Relaxed structures from a DFT study of the aqueous cleavage of the In-P bond of In(OH)2(H2O)-PH2 (a cluster model of InP) by HF; 3 further explicit waters

They can include metastable forms and fragments. Learned potentials proposed many of the starting structures.

The reactants' complex (1 F, 13 H, 1 In, 6 O and 1 P atoms, singlet), relaxed in B3LYP-D4 in a continuum of water:
22
pbc="F F F"
O -0.552 -1.43 2.028
In 0.063 -1.239 -0.23
O 0.656 -0.094 -2.226
O -1.796 -0.339 -0.467
P 1.185 -3.432 -0.64
F 0.052 0.937 2.728
O -1.411 2.059 0.742
O 0.642 2.346 -1.017
O 1.41 0.313 0.689
H -1.498 -1.63 2.114
H 0.975 0.628 1.55
H -1.974 -0.203 -1.41
H 1.552 -0.308 -2.534
H 0.1 -4.175 -0.097
H 0.706 -3.515 -1.977
H -1.645 1.205 0.288
H -0.915 1.753 1.54
H -0.417 -0.515 2.433
H 0.919 3.25 -1.227
H -0.139 2.413 -0.402
H 1.41 1.108 0.109
H 0.676 0.868 -1.992

The products' complex (1 F, 13 H, 1 In, 6 O and 1 P atoms, singlet), relaxed in B3LYP-D4 in a continuum of water:
22
pbc="F F F"
O 1.301 0.296 2.316
In 0.081 0.316 0.648
O 1.443 1.868 -0.291
O 3.497 1.524 1.455
P -3.711 -1.466 -0.682
F -1.453 1.668 0.691
O -1.304 -1.259 1.623
O 1.455 0.752 -2.761
O 0.223 -0.863 -1.046
H 1.254 -0.563 2.762
H 1.608 1.592 -1.232
H 4.179 0.898 1.166
H 2.791 0.966 1.889
H -3.265 -1.249 -2.01
H -4.707 -0.458 -0.694
H -2.081 -1.422 1.038
H -4.582 -2.542 -0.99
H -1.675 -0.965 2.472
H 2.314 1.834 0.185
H 2.281 0.343 -3.06
H 0.97 0.038 -2.256
H -0.619 -1.309 -1.223

An intermediate (1 F, 13 H, 1 In, 6 O and 1 P atoms, singlet), relaxed in B3LYP-D4 in a continuum of water:
22
pbc="F F F"
O 0.533 -1.398 -0.065
In -0.46 -0.112 -1.572
O 1.129 1.108 -2.095
O 1.751 0.165 1.703
P -2.128 -1.468 -2.84
F -1.279 1.233 -0.197
O 2.547 2.081 -0.073
O -0.974 0.541 2.313
O -1.327 -2.128 1.736
H 1.085 -0.84 0.566
H 1.634 0.726 -2.83
H 2.04 0.929 1.143
H 0.891 0.435 2.09
H -1.112 -2.211 -3.505
H -2.237 -0.502 -3.878
H -2.208 -2.283 1.362
H -0.165 -1.8 0.526
H 2.032 1.744 -0.863
H 2.215 2.978 0.084
H -1.157 0.888 1.401
H -1.461 1.113 2.925
H -1.347 -1.198 2.068

An intermediate (1 F, 13 H, 1 In, 6 O and 1 P atoms, singlet), relaxed in B3LYP-D4 in a continuum of water:
22
pbc="F F F"
O 1.236 -0.91 -1.573
In 0.295 -0.74 0.516
O 2.141 -0.957 1.482
O -1.499 0.063 -0.676
P -1.087 -0.026 2.761
F -0.497 0.285 -3.003
O 0.511 2.491 -2.088
O -0.54 -2.658 0.36
O 0.849 1.46 0.327
H 0.614 -0.497 -2.252
H 0.728 1.879 -0.581
H -1.232 0.157 -1.646
H -2.229 -0.576 -0.656
H -1.081 -0.971 3.806
H -2.469 0.228 2.651
H -0.664 1.126 3.452
H -0.163 3.188 -2.097
H 1.34 -1.84 -1.832
H 0.09 1.705 -2.538
H -0.316 -3.163 1.155
H 1.78 1.601 0.565
H 2.192 -1.845 1.866

An intermediate (1 F, 13 H, 1 In, 6 O and 1 P atoms, singlet), relaxed in B3LYP-D4 in a continuum of water:
22
pbc="F F F"
O -0.944 2.212 0.307
In 0.382 0.473 -0.422
O 1.537 0.786 1.316
O -1.104 0.006 -1.848
P 1.873 -1.736 -1.129
F 1.476 1.752 -1.666
O -3.139 1.454 -1.021
O 0.949 -1.309 2.787
O -0.949 -0.863 0.951
H -1.045 2.233 1.272
H 2.466 0.9 1.065
H -2.443 0.876 -1.466
H -0.781 0.237 -2.732
H 1.391 -2.978 -0.668
H 3.211 -1.81 -0.693
H -1.858 2.078 -0.071
H 2.037 -2.024 -2.499
H -3.443 2.071 -1.704
H 1.297 -0.486 2.321
H 0.747 -1.032 3.694
H -0.383 -1.182 1.706
H -1.277 -1.656 0.498
